Relaxed surfaces of ReTe3 (Im-3)

Miller indices refer to the conventional cell with roughly a = 9.5 Å. A slab's termination, or an adsorbate's site, needn't be the most stable one. Unless it was free, the lattice is the bulk crystal's, which may come from another functional.

A (100) slab (12 Re and 36 Te atoms), relaxed in r2SCAN+rVV10 with the first 16 atoms held:
48
Lattice="9.4964 0 0 0 9.4964 0 0 0 27.3084" pbc="T T F"
Te 4.748 1.65 12.008
Te 4.748 7.846 12.008
Te 1.456 0 12.202
Te 8.04 0 12.202
Re 2.374 2.374 12.926
Re 7.122 2.374 12.926
Re 2.374 7.122 12.926
Re 7.122 7.122 12.926
Te 3.292 4.748 13.65
Te 6.204 4.748 13.65
Te 0 3.098 13.844
Te 0 6.398 13.844
Te 3.098 1.456 15.3
Te 6.398 1.456 15.3
Te 3.098 8.04 15.3
Te 6.398 8.04 15.3
Te 0 3.213 7.156
Te 0 6.283 7.156
Te 3.272 4.748 7.45
Te 6.224 4.748 7.45
Te 1.465 0 8.333
Te 8.031 0 8.333
Re 2.331 2.443 8.271
Re 7.165 2.443 8.271
Re 2.331 7.053 8.271
Re 7.165 7.053 8.271
Te 4.748 1.593 8.786
Te 4.748 7.904 8.786
Te 1.609 3.21 10.539
Te 7.887 3.21 10.539
Te 1.609 6.286 10.539
Te 7.887 6.286 10.539
Te 0 3.119 16.805
Te 0 6.377 16.805
Te 3.266 4.748 16.903
Te 6.231 4.748 16.903
Re 2.372 2.403 17.582
Re 7.124 2.403 17.582
Re 2.372 7.094 17.582
Re 7.124 7.094 17.582
Te 1.481 0 18.624
Te 8.016 0 18.624
Te 4.748 1.539 18.752
Te 4.748 7.957 18.752
Te 1.687 3.354 19.992
Te 7.81 3.354 19.992
Te 1.687 6.143 19.992
Te 7.81 6.143 19.992

A (100) slab (12 Re and 36 Te atoms), relaxed in r2SCAN+rVV10:
48
Lattice="9.4964 0 0 0 9.4964 0 0 0 28.7646" pbc="T T F"
Te 6.343 1.374 7.311
Te 6.343 8.123 7.311
Te 0.028 3.196 8.602
Te 0.028 6.3 8.602
Te 6.232 4.748 8.682
Te 3.29 4.748 8.936
Re 7.13 2.345 9.681
Re 7.13 7.152 9.681
Re 2.327 2.448 9.781
Re 2.327 7.048 9.781
Te 1.498 0 9.973
Te 8.061 0 10.309
Te 4.706 1.612 10.399
Te 4.706 7.885 10.399
Te 1.59 3.236 12.033
Te 7.832 3.273 11.995
Te 7.832 6.223 11.995
Te 1.59 6.261 12.033
Te 4.744 1.612 13.458
Te 4.744 7.885 13.458
Te 1.475 0 13.566
Te 8.05 0 13.619
Re 2.374 2.374 14.382
Re 7.122 2.374 14.382
Re 2.374 7.122 14.382
Re 7.122 7.122 14.382
Te 6.195 4.748 15.145
Te 3.274 4.748 15.199
Te 0.004 3.136 15.307
Te 0.004 6.36 15.307
Te 3.158 1.512 16.731
Te 3.158 7.984 16.731
Te 6.413 1.475 16.77
Te 6.413 8.022 16.77
Te 0.042 3.137 18.365
Te 0.042 6.36 18.365
Te 6.183 4.748 18.455
Te 3.25 4.748 18.792
Re 2.422 2.3 18.984
Re 2.422 7.197 18.984
Re 7.115 2.403 19.083
Re 7.115 7.093 19.083
Te 1.459 0 19.828
Te 8.013 0 20.083
Te 4.72 1.552 20.162
Te 4.72 7.945 20.162
Te 7.902 3.374 21.454
Te 7.902 6.122 21.454

A (310) slab (16 Re and 48 Te atoms), relaxed in r2SCAN+rVV10 with the first 24 atoms held:
64
Lattice="9.4964 0 0 -4.7482 15.0151 0 0 0 28.031" pbc="T T F"
Te 0 6.648 11.762
Te 4.748 11.61 11.89
Re -2.374 10.511 12.286
Re 2.374 10.511 12.286
Te 0 9.411 12.683
Te 4.748 14.373 12.811
Te 3.292 5.942 13.266
Te 6.204 5.942 13.266
Te 1.65 2.543 13.668
Te 7.846 2.543 13.668
Re 2.374 0 13.788
Re 7.122 0 13.788
Te -1.65 12.473 13.908
Te 1.65 12.473 13.908
Te 3.292 9.073 14.31
Te 6.204 9.073 14.31
Te 4.748 0.642 14.765
Te 0 5.604 14.893
Re 2.374 4.505 15.289
Re 7.122 4.505 15.289
Te 4.748 3.405 15.686
Te 0 8.367 15.814
Te -3.292 14.951 16.269
Te 3.292 14.951 16.269
Te 1.422 2.851 7.346
Te 8.074 2.851 7.346
Te -1.397 6.099 8.354
Te 1.397 6.099 8.354
Te 4.748 2.524 8.742
Re 2.294 1.61 9.473
Re 7.203 1.61 9.473
Te 4.748 5.443 9.595
Te 0 0.304 9.677
Te -1.413 11.912 10.268
Te 1.413 11.912 10.268
Te 3.223 8.598 10.494
Te 6.273 8.598 10.494
Te 1.613 3.511 10.894
Te 7.883 3.511 10.894
Re 2.355 6.003 10.854
Re 7.141 6.003 10.854
Te 3.264 0.051 11.282
Te 6.232 0.051 11.282
Re -2.43 8.964 16.63
Re 2.43 8.964 16.63
Te -1.576 11.411 16.941
Te 1.576 11.411 16.941
Te 3.139 6.443 17.079
Te 6.357 6.443 17.079
Te 1.497 3.045 17.308
Te 7.999 3.045 17.308
Te 4.748 9.559 17.798
Te 0 14.517 17.969
Re -2.432 13.54 18.15
Re 2.432 13.54 18.15
Te 4.748 12.398 18.648
Te 4.748 2.33 18.905
Re 2.291 2.806 19.698
Re 7.206 2.806 19.698
Te 1.649 0.34 19.98
Te 7.847 0.34 19.98
Te 0 3.733 20.695
Te 3.349 4.453 21.38
Te 6.148 4.453 21.38

A (301) slab (16 Re and 48 Te atoms), relaxed in r2SCAN+rVV10 with the first 19 atoms held:
64
Lattice="9.4964 0 0 4.7482 15.0151 0 0 0 27.6345" pbc="T T F"
Te 4.748 9.534 11.547
Re 2.374 0 12.406
Re 7.122 0 12.406
Te 4.748 5.482 13.266
Te 7.846 10.631 13.447
Te 11.147 10.631 13.447
Te 9.496 0.397 13.506
Te 3.292 2.023 13.844
Te 6.204 2.023 13.844
Re 2.374 4.505 13.908
Re 7.122 4.505 13.908
Te 8.04 6.986 13.972
Te 10.953 6.986 13.972
Te 4.748 8.613 14.31
Te 7.846 13.394 14.368
Te 11.147 13.394 14.368
Te 9.496 3.527 14.55
Re 7.122 9.009 15.409
Re 11.871 9.009 15.409
Te 9.496 2.72 7.243
Te 6.16 14.356 7.376
Te 12.832 14.356 7.376
Te 3.287 4.058 8.047
Te 6.209 4.058 8.047
Re 2.303 1.675 8.054
Re 7.194 1.675 8.054
Te 4.748 0.488 8.181
Te 9.496 5.65 8.234
Re 2.328 5.977 9.529
Re 7.169 5.977 9.529
Te 9.496 11.578 10.198
Te 4.748 6.598 10.275
Te 1.621 1.6 10.439
Te 7.876 1.6 10.439
Te 8.027 8.152 10.636
Te 10.965 8.152 10.636
Te 6.218 12.973 10.861
Te 12.775 12.973 10.861
Re 7.154 10.558 11.084
Re 11.839 10.558 11.084
Te 9.496 14.569 11.189
Te 1.601 4.478 11.395
Te 7.896 4.478 11.395
Te 4.748 14.494 16.219
Te 3.152 4.627 16.434
Te 6.345 4.627 16.434
Te 9.496 9.457 16.744
Te 3.266 1.001 16.922
Te 6.23 1.001 16.922
Re 7.103 13.564 16.872
Re 11.889 13.564 16.872
Te 6.218 11.007 17.002
Te 12.775 11.007 17.002
Te 9.496 2.631 17.432
Te 3.21 7.499 17.367
Te 6.286 7.499 17.367
Te 9.496 12.488 17.75
Re 2.443 3.016 18.264
Re 7.053 3.016 18.264
Te 6.132 13.972 19.31
Te 12.86 13.972 19.31
Te 4.748 3.243 19.606
Te 1.405 3.557 20.565
Te 8.091 3.557 20.565

A (110) slab (8 Re and 24 Te atoms), relaxed in r2SCAN+rVV10 with the first 11 atoms held:
32
Lattice="8.2241 0 0 -2.7414 7.7538 0 0 0 26.9203" pbc="T T F"
Re 4.112 0 11.784
Re -1.371 3.877 11.784
Te 1.793 0.753 12.814
Te 5.371 5.812 12.814
Te 5.371 2.018 12.945
Te 0.112 3.953 13.975
Te 1.793 6.331 13.975
Te 3.689 3.207 15.005
Re 1.371 1.938 15.142
Re 4.112 5.815 15.142
Te 7.276 0.67 15.279
Te -0.753 2.269 7.107
Te 3.093 7.707 7.107
Te 1.829 4.522 8.199
Te -1.707 7.023 8.293
Re 1.337 1.872 8.618
Re 4.164 5.87 8.618
Te 3.688 1.418 9.544
Te 5.375 3.804 9.544
Te 0.1 5.744 10.492
Te 0.066 1.939 10.73
Te 3.677 7.045 10.73
Te -1.813 5.267 16.308
Te -0.088 7.707 16.308
Te 5.583 1.868 17.442
Te 1.067 3.065 17.63
Te 2.949 5.726 17.63
Re -1.25 3.894 18.351
Re 1.395 7.635 18.351
Te -0.247 5.99 19.646
Te 4.266 1.075 20.634
Te 5.891 3.374 20.634

A (100) slab (24 Re and 72 Te atoms), relaxed in r2SCAN+rVV10:
96
Lattice="9.4964 0 0 0 18.9928 0 0 0 28.7646" pbc="T T F"
Te 1.417 12.602 7.33
Te 8.079 12.602 7.33
Te 1.417 15.869 7.321
Te 8.079 15.869 7.321
Te 3.174 0.015 8.583
Te 6.322 0.015 8.583
Te 3.187 9.474 8.6
Te 6.31 9.474 8.6
Te 4.748 12.764 8.672
Te 4.748 15.718 8.657
Te 4.748 3.246 8.867
Te 4.748 6.238 8.889
Re 2.439 2.312 9.746
Re 7.058 2.312 9.746
Re 2.34 11.873 9.713
Re 7.156 11.873 9.713
Re 2.338 16.605 9.696
Re 7.158 16.605 9.696
Re 2.442 7.174 9.759
Re 7.054 7.174 9.759
Te 0 8.002 10.009
Te 0 1.483 10.069
Te 1.569 4.742 10.119
Te 7.927 4.742 10.119
Te 0 10.942 10.337
Te 0 17.532 10.352
Te 1.649 14.24 10.551
Te 7.848 14.24 10.551
Te 3.234 1.64 12.012
Te 6.262 1.64 12.012
Te 3.23 7.83 12.031
Te 6.267 7.83 12.031
Te 3.279 11.098 12.013
Te 6.217 11.098 12.013
Te 3.28 17.392 11.99
Te 6.217 17.392 11.99
Te 1.551 4.738 13.448
Te 7.945 4.738 13.448
Te 1.646 14.252 13.482
Te 7.851 14.252 13.482
Te 0 1.474 13.597
Te 0 8.002 13.574
Te 0 10.947 13.613
Te 0 17.545 13.624
Re 2.388 16.628 14.331
Re 7.109 16.628 14.331
Re 2.374 2.374 14.382
Re 7.122 2.374 14.382
Re 2.361 7.113 14.433
Re 7.136 7.113 14.433
Re 2.374 11.871 14.382
Re 7.122 11.871 14.382
Te 4.748 6.196 15.14
Te 4.748 3.274 15.168
Te 4.748 12.794 15.152
Te 4.748 15.739 15.191
Te 3.197 0.01 15.317
Te 6.3 0.01 15.317
Te 3.103 9.489 15.282
Te 6.394 9.489 15.282
Te 1.518 15.911 16.734
Te 7.978 15.911 16.734
Te 1.514 3.108 16.753
Te 7.982 3.108 16.753
Te 1.468 6.349 16.774
Te 8.028 6.349 16.774
Te 1.469 12.643 16.751
Te 8.028 12.643 16.751
Te 3.1 9.501 18.214
Te 6.397 9.501 18.214
Te 4.748 6.209 18.412
Te 4.748 12.799 18.427
Te 3.179 0.007 18.646
Te 6.317 0.007 18.646
Te 4.748 3.266 18.695
Te 4.748 15.739 18.755
Re 2.31 2.436 19.019
Re 7.187 2.436 19.019
Re 2.306 16.567 19.005
Re 7.191 16.567 19.005
Re 2.41 7.136 19.069
Re 7.086 7.136 19.069
Re 2.408 11.868 19.052
Re 7.088 11.868 19.052
Te 0 1.502 19.898
Te 0 17.503 19.876
Te 0 8.023 20.108
Te 0 10.977 20.092
Te 1.574 4.734 20.182
Te 7.922 4.734 20.182
Te 1.561 14.267 20.165
Te 7.935 14.267 20.165
Te 3.331 7.872 21.443
Te 6.166 7.872 21.443
Te 3.331 11.139 21.434
Te 6.165 11.139 21.434
